Relaxed structures: P-3m1 Co2AlSi2(01-11) on P63/mmc MnAs(10-10)

2 cells of Co2AlSi2(01-11) on 2 of MnAs(10-10), with [2-1-10] along [1-210]; the film is strained by +0.1% and −3.8% in the plane and +1.2% along its normal. The learned potential PET-MAD placed the film on the substrate, for up to three pairs of terminations. DFT then relaxed up to 6 Å on each side of the interface, with the rest of the substrate held and the rest of the film rigid, and the same atoms of each slab alone.

The interface (10 Al, 16 As, 20 Co, 16 Mn and 20 Si atoms), relaxed in r2SCAN+rVV10:
82
Lattice="3.736 0 0 0 11.3716 0 0 0 38.4" pbc="T T F"
As 0 1.421 6.549
As 0 7.107 6.549
Mn 1.868 0 7.628
Mn 1.868 2.843 7.628
Mn 1.868 5.686 7.628
Mn 1.868 8.529 7.628
As 0 4.264 8.706
As 0 9.95 8.706
As 1.868 1.421 9.785
As 1.868 7.107 9.785
Mn 0 0 10.863
Mn 0 2.843 10.863
Mn 0 5.686 10.863
Mn 0 8.529 10.863
As 1.868 4.264 11.942
As 1.868 9.95 11.942
As 0 1.421 13.02
As 0 7.107 13.02
Mn 1.842 2.858 14.107
Mn 1.846 5.685 14.062
Mn 1.894 8.544 14.107
Mn 1.889 11.37 14.062
As 3.704 4.324 15.194
As 0.031 10.01 15.194
As 1.901 1.371 16.193
As 1.832 7.058 16.192
Mn 3.646 2.803 17.234
Mn 0.087 8.489 17.236
Mn 0.189 0.075 17.498
Mn 3.545 5.76 17.494
As 1.545 4.141 18.469
As 2.186 9.826 18.469
Si 0.792 1.633 19.527
Si 2.936 7.318 19.527
Co 2.669 0.355 19.863
Co 1.058 6.042 19.864
Al 2.92 4.844 20.436
Al 0.807 10.529 20.436
Co 1.004 3.499 20.804
Co 2.723 9.185 20.804
Si 2.808 2.122 21.262
Si 0.918 7.808 21.263
Si 0.99 5.381 22.244
Si 2.737 11.067 22.243
Co 2.841 4.03 22.63
Co 0.886 9.716 22.63
Al 0.951 2.75 23.095
Al 2.775 8.436 23.095
Co 2.806 1.479 23.579
Co 0.921 7.165 23.579
Si 0.918 0.118 24.016
Si 2.809 5.803 24.016
Si 2.797 3.384 24.965
Si 0.929 9.07 24.965
Co 0.929 2.036 25.377
Co 2.797 7.722 25.377
Al 2.798 0.763 25.854
Al 0.93 6.449 25.854
Co 2.797 5.171 26.328
Co 0.929 10.857 26.328
Si 0.93 3.822 26.739
Si 2.798 9.508 26.739
Si 0.929 1.394 27.713
Si 2.797 7.079 27.713
Co 2.797 0.039 28.094
Co 0.929 5.725 28.094
Al 2.797 4.431 28.575
Al 0.929 10.117 28.575
Co 0.929 3.167 29.061
Co 2.797 8.853 29.061
Si 2.798 1.826 29.486
Si 0.93 7.512 29.486
Si 0.928 5.076 30.395
Si 2.796 10.762 30.395
Co 2.796 3.736 30.832
Co 0.928 9.422 30.832
Al 0.928 2.617 31.631
Al 2.796 8.303 31.631
Co 2.796 1.191 31.688
Co 0.928 6.877 31.688
Si 2.797 5.653 31.977
Si 0.929 11.339 31.977

The strained slab of P-3m1 Co2AlSi2(01-11) alone (10 Al, 20 Co and 20 Si atoms), relaxed in r2SCAN+rVV10:
50
Lattice="3.736 0 0 0 11.3716 0 0 0 25.6" pbc="T T F"
Si 0.923 1.779 6.718
Si 2.791 7.465 6.718
Co 2.791 0.547 6.965
Al 2.791 4.79 6.974
Co 0.923 6.233 6.965
Al 0.923 10.476 6.974
Co 0.923 3.716 7.805
Co 2.791 9.402 7.805
Si 2.791 2.37 8.249
Si 0.923 8.055 8.249
Si 0.923 5.613 9.177
Si 2.791 11.299 9.177
Co 2.791 4.283 9.571
Co 0.923 9.969 9.571
Al 0.923 3.017 10.067
Al 2.791 8.703 10.067
Co 2.791 1.725 10.547
Co 0.923 7.411 10.547
Si 0.923 0.369 10.939
Si 2.791 6.054 10.939
Si 2.791 3.635 11.915
Si 0.923 9.321 11.915
Co 0.923 2.287 12.327
Co 2.791 7.973 12.327
Al 2.792 1.014 12.804
Al 0.924 6.699 12.804
Co 2.791 5.421 13.278
Co 0.923 11.107 13.278
Si 0.924 4.073 13.689
Si 2.792 9.759 13.689
Si 0.922 1.644 14.663
Si 2.79 7.33 14.663
Co 2.791 0.29 15.044
Co 0.923 5.976 15.044
Al 2.791 4.682 15.525
Al 0.923 10.368 15.525
Co 0.923 3.418 16.011
Co 2.791 9.104 16.011
Si 2.791 2.077 16.436
Si 0.923 7.763 16.436
Si 0.922 5.327 17.345
Si 2.79 11.013 17.345
Co 2.79 3.987 17.782
Co 0.922 9.673 17.782
Co 2.79 1.442 18.638
Al 0.922 2.868 18.581
Co 0.922 7.128 18.638
Al 2.79 8.553 18.581
Si 0.922 0.218 18.927
Si 2.79 5.904 18.927
